Relaxed structures from a DFT study of the reaction H2(g) → H* + H* (dissociative adsorption; H goes to the In adatom and H to the In rest atom) at an adatom and the nearest rest atom (bare In and bare In) on clean InN(0001)-2×2 with In adatoms

They can include metastable forms and reference structures, such as a clean host or a free molecule. Learned potentials proposed many of the starting structures, and made any amorphous part.

A slab (B3F9H9In51N48), relaxed in r2SCAN+rVV10 with the first 45 atoms held:
120
Lattice="12.2549 0 0 -6.1275 10.6131 0 0 0 25" pbc="T T F"
F 3.507 1.156 6
F 9.5 2.459 6
F -0.753 3.46 6
F -2.62 4.693 6
F 3.373 5.997 6
F 5.375 6.998 6
F 3.507 8.231 6
F -2.754 9.535 6
F -0.753 10.536 6
B 4.085 0 6.457
B -2.042 3.538 6.457
B 4.085 7.075 6.457
H 10.213 0 6.987
H 1.021 1.769 6.987
H 7.149 1.769 6.987
H 4.085 3.538 6.987
H 1.021 5.307 6.987
H 7.149 5.307 6.987
H -2.043 7.075 6.987
H -5.106 8.844 6.987
H 1.021 8.844 6.987
N 4.085 0 7.997
N 10.213 0 7.997
N 1.021 1.769 7.997
N 7.149 1.769 7.997
N -2.042 3.538 7.997
N 4.085 3.538 7.997
N 1.021 5.307 7.997
N 7.149 5.307 7.997
N -2.043 7.075 7.997
N 4.085 7.075 7.997
N -5.106 8.844 7.997
N 1.021 8.844 7.997
In 2.042 0 8.685
In 8.17 0 8.685
In -1.021 1.769 8.685
In 5.106 1.769 8.685
In 2.042 3.538 8.685
In 8.17 3.538 8.685
In -1.021 5.307 8.685
In 5.106 5.307 8.685
In -4.085 7.075 8.685
In 2.042 7.075 8.685
In -1.021 8.844 8.685
In 5.106 8.844 8.685
N 2.03 0.007 10.847
N -1.008 1.761 10.847
N 5.111 1.778 10.84
N 2.039 3.532 10.836
N 8.157 3.545 10.847
N -1.016 5.315 10.84
N 5.119 5.299 10.847
N 2.03 7.082 10.846
N 8.167 7.07 10.835
N -1.008 8.837 10.847
N 5.111 8.853 10.84
N 2.039 10.608 10.835
In 4.085 0.001 11.518
In 10.213 0.001 11.545
In 7.149 1.77 11.545
In -2.042 3.538 11.518
In 4.086 3.539 11.545
In 1.021 5.308 11.545
In -2.042 7.076 11.545
In 4.085 7.076 11.518
In -5.106 8.845 11.545
In 1.022 1.769 11.584
In 7.149 5.307 11.584
In 1.022 8.845 11.584
N 4.086 0.002 13.676
N 10.211 -0.001 13.694
N 7.149 1.767 13.694
N -2.042 3.539 13.676
N 4.083 3.537 13.695
N 1.022 5.305 13.695
N -2.044 7.075 13.695
N 4.086 7.077 13.676
N -5.106 8.843 13.695
N 1.023 1.772 13.763
N 7.151 5.31 13.763
N 1.023 8.848 13.763
In 8.188 0.03 14.416
In 5.105 1.766 14.405
In 11.2 1.772 14.402
In 8.19 3.51 14.402
In 2.06 3.568 14.416
In -1.023 5.303 14.404
In 5.072 5.31 14.402
In 2.063 7.048 14.403
In -4.067 7.106 14.416
In -1.055 8.848 14.402
In 5.105 8.841 14.405
In -4.065 10.585 14.402
N 5.105 1.769 16.507
N -1.022 5.306 16.507
N 5.106 8.844 16.507
N 8.191 0.035 16.601
N 11.197 1.772 16.585
N 8.191 3.508 16.585
N 2.061 3.573 16.601
N 5.07 5.311 16.585
N 2.064 7.046 16.586
N -4.064 7.11 16.601
N -1.057 8.848 16.585
N -4.063 10.583 16.585
In 1.022 1.77 16.97
In 7.149 5.308 16.97
In 1.022 8.846 16.971
In 4.085 0 17.429
In 10.222 0 17.416
In 7.145 1.777 17.416
In -2.042 3.538 17.425
In 4.094 3.539 17.412
In 1.016 5.316 17.416
In -2.032 7.076 17.413
In 4.085 7.076 17.429
In -5.11 8.852 17.414
In 5.101 1.761 19.383
In -1.03 5.292 19.383
In 5.105 8.831 19.384

A slab (B3F9H11In51N48, net moment 1 μB), relaxed in r2SCAN+rVV10 with the first 45 atoms held:
122
Lattice="12.2549 0 0 -6.1275 10.6131 0 0 0 25" pbc="T T F"
F 3.507 1.156 6
F 9.5 2.459 6
F -0.753 3.46 6
F -2.62 4.693 6
F 3.373 5.997 6
F 5.375 6.998 6
F 3.507 8.231 6
F -2.754 9.535 6
F -0.753 10.536 6
B 4.085 0 6.457
B -2.042 3.538 6.457
B 4.085 7.075 6.457
H 10.213 0 6.987
H 1.021 1.769 6.987
H 7.149 1.769 6.987
H 4.085 3.538 6.987
H 1.021 5.307 6.987
H 7.149 5.307 6.987
H -2.043 7.075 6.987
H -5.106 8.844 6.987
H 1.021 8.844 6.987
N 4.085 0 7.997
N 10.213 0 7.997
N 1.021 1.769 7.997
N 7.149 1.769 7.997
N -2.042 3.538 7.997
N 4.085 3.538 7.997
N 1.021 5.307 7.997
N 7.149 5.307 7.997
N -2.043 7.075 7.997
N 4.085 7.075 7.997
N -5.106 8.844 7.997
N 1.021 8.844 7.997
In 2.042 0 8.685
In 8.17 0 8.685
In -1.021 1.769 8.685
In 5.106 1.769 8.685
In 2.042 3.538 8.685
In 8.17 3.538 8.685
In -1.021 5.307 8.685
In 5.106 5.307 8.685
In -4.085 7.075 8.685
In 2.042 7.075 8.685
In -1.021 8.844 8.685
In 5.106 8.844 8.685
N 2.034 0.002 10.845
N -1.013 1.763 10.838
N 5.107 1.777 10.845
N 2.04 3.535 10.828
N 8.161 3.542 10.849
N -1.017 5.314 10.84
N 2.028 7.079 10.848
N 8.164 7.073 10.842
N 5.113 8.857 10.846
N 2.042 10.606 10.84
N 5.118 5.295 10.85
N -1.01 8.842 10.852
In 4.081 0.003 11.533
In 7.147 1.768 11.538
In -2.037 3.535 11.524
In 4.076 3.537 11.55
In 1.02 5.302 11.548
In -2.039 7.075 11.537
In 4.085 7.076 11.507
In 10.218 0.009 11.55
In 1.02 1.77 11.558
In 7.151 5.303 11.579
In 1.022 8.842 11.582
In -5.105 8.851 11.558
N 4.075 0.011 13.707
N 10.222 0.018 13.706
N 1.019 1.775 13.709
N 7.15 1.763 13.694
N -2.028 3.53 13.683
N 4.062 3.535 13.705
N 1.019 5.29 13.696
N -2.04 7.075 13.69
N 4.087 7.073 13.67
N -5.109 8.859 13.723
N 7.156 5.3 13.768
N 1.024 8.837 13.77
In 2.034 0.026 14.424
In 8.192 0.024 14.394
In -1.008 1.783 14.444
In 5.112 1.783 14.391
In 2.024 3.532 14.444
In 8.208 3.498 14.392
In -1.023 5.304 14.409
In 5.071 5.303 14.379
In 2.062 7.026 14.39
In -4.062 7.103 14.387
In -1.057 8.845 14.394
In 5.086 8.842 14.38
N 5.12 1.79 16.532
N -1.036 5.326 16.512
N 5.069 8.839 16.522
N 2.036 0.024 16.599
N 8.202 0.004 16.585
N -1.001 1.794 16.594
N 2.008 3.535 16.589
N 8.19 3.478 16.584
N 5.081 5.285 16.57
N 2.083 7.023 16.579
N -4.069 7.102 16.584
N -1.051 8.846 16.592
In 7.164 5.285 16.929
In 1.033 8.809 16.944
In 4.083 0.028 17.236
In 7.126 8.865 17.208
In 4.012 3.543 17.331
In 10.244 0.062 17.355
In 7.176 1.726 17.399
In 1.008 1.791 17.448
In -2.029 3.541 17.407
In 1.008 5.294 17.406
In 4.099 7.024 17.417
In -2.044 7.076 17.477
H 4.294 0.363 19.082
H 1.095 1.709 19.182
In 5.26 2.13 19.44
In -1 5.281 19.405
In 4.953 8.873 19.397

A slab (B3F9H11In51N48), relaxed in r2SCAN+rVV10 with the first 45 atoms held:
122
Lattice="12.2549 0 0 -6.1275 10.6131 0 0 0 25" pbc="T T F"
F 3.507 1.156 6
F 9.5 2.459 6
F -0.753 3.46 6
F -2.62 4.693 6
F 3.373 5.997 6
F 5.375 6.998 6
F 3.507 8.231 6
F -2.754 9.535 6
F -0.753 10.536 6
B 4.085 0 6.457
B -2.042 3.538 6.457
B 4.085 7.075 6.457
H 10.213 0 6.987
H 1.021 1.769 6.987
H 7.149 1.769 6.987
H 4.085 3.538 6.987
H 1.021 5.307 6.987
H 7.149 5.307 6.987
H -2.043 7.075 6.987
H -5.106 8.844 6.987
H 1.021 8.844 6.987
N 4.085 0 7.997
N 10.213 0 7.997
N 1.021 1.769 7.997
N 7.149 1.769 7.997
N -2.042 3.538 7.997
N 4.085 3.538 7.997
N 1.021 5.307 7.997
N 7.149 5.307 7.997
N -2.043 7.075 7.997
N 4.085 7.075 7.997
N -5.106 8.844 7.997
N 1.021 8.844 7.997
In 2.042 0 8.685
In 8.17 0 8.685
In -1.021 1.769 8.685
In 5.106 1.769 8.685
In 2.042 3.538 8.685
In 8.17 3.538 8.685
In -1.021 5.307 8.685
In 5.106 5.307 8.685
In -4.085 7.075 8.685
In 2.042 7.075 8.685
In -1.021 8.844 8.685
In 5.106 8.844 8.685
N 2.03 0.007 10.846
N -1.008 1.762 10.846
N 5.111 1.778 10.84
N 2.039 3.532 10.835
N 8.158 3.545 10.847
N -1.017 5.316 10.84
N 5.119 5.299 10.847
N 2.03 7.082 10.846
N 8.167 7.07 10.836
N -1.008 8.837 10.847
N 5.111 8.853 10.84
N 2.04 10.607 10.835
In 4.085 0.001 11.518
In 10.214 0.001 11.545
In 7.149 1.77 11.545
In -2.042 3.538 11.518
In 4.086 3.538 11.545
In 1.021 5.307 11.545
In -2.042 7.077 11.545
In 4.085 7.076 11.517
In -5.106 8.846 11.545
In 1.022 1.769 11.584
In 7.149 5.307 11.584
In 1.022 8.845 11.584
N 4.085 0.002 13.676
N 10.212 0 13.695
N 7.15 1.767 13.694
N -2.041 3.538 13.676
N 4.083 3.537 13.694
N 1.021 5.304 13.694
N -2.044 7.076 13.695
N 4.085 7.076 13.675
N -5.106 8.844 13.695
N 1.023 1.772 13.763
N 7.151 5.309 13.763
N 1.023 8.847 13.763
In 8.188 0.03 14.416
In 5.106 1.766 14.405
In 11.201 1.772 14.405
In 8.191 3.51 14.403
In 2.059 3.568 14.417
In -1.023 5.304 14.405
In 5.072 5.309 14.401
In 2.062 7.047 14.402
In -4.068 7.106 14.416
In -1.055 8.849 14.403
In 5.104 8.84 14.404
In -4.065 10.586 14.405
N 5.107 1.769 16.507
N -1.023 5.307 16.507
N 5.105 8.842 16.506
N 8.193 0.033 16.6
N 11.199 1.771 16.587
N 8.194 3.508 16.585
N 2.061 3.572 16.601
N 5.07 5.308 16.583
N 2.062 7.044 16.583
N -4.068 7.111 16.6
N -1.058 8.85 16.586
N -4.063 10.585 16.587
In 1.023 1.771 16.967
In 7.149 5.307 16.969
In 1.022 8.845 16.97
In 4.085 0.002 17.433
In 10.224 -0.001 17.417
In 7.15 1.775 17.413
In -2.039 3.538 17.429
In 4.092 3.538 17.414
In 1.016 5.314 17.418
In -2.037 7.079 17.412
In 4.082 7.071 17.424
In -5.112 8.854 17.416
In 5.117 1.767 19.379
In -1.034 5.313 19.378
In 5.094 8.817 19.381
H 1.338 1.598 19.58
H 0.708 2.011 19.576
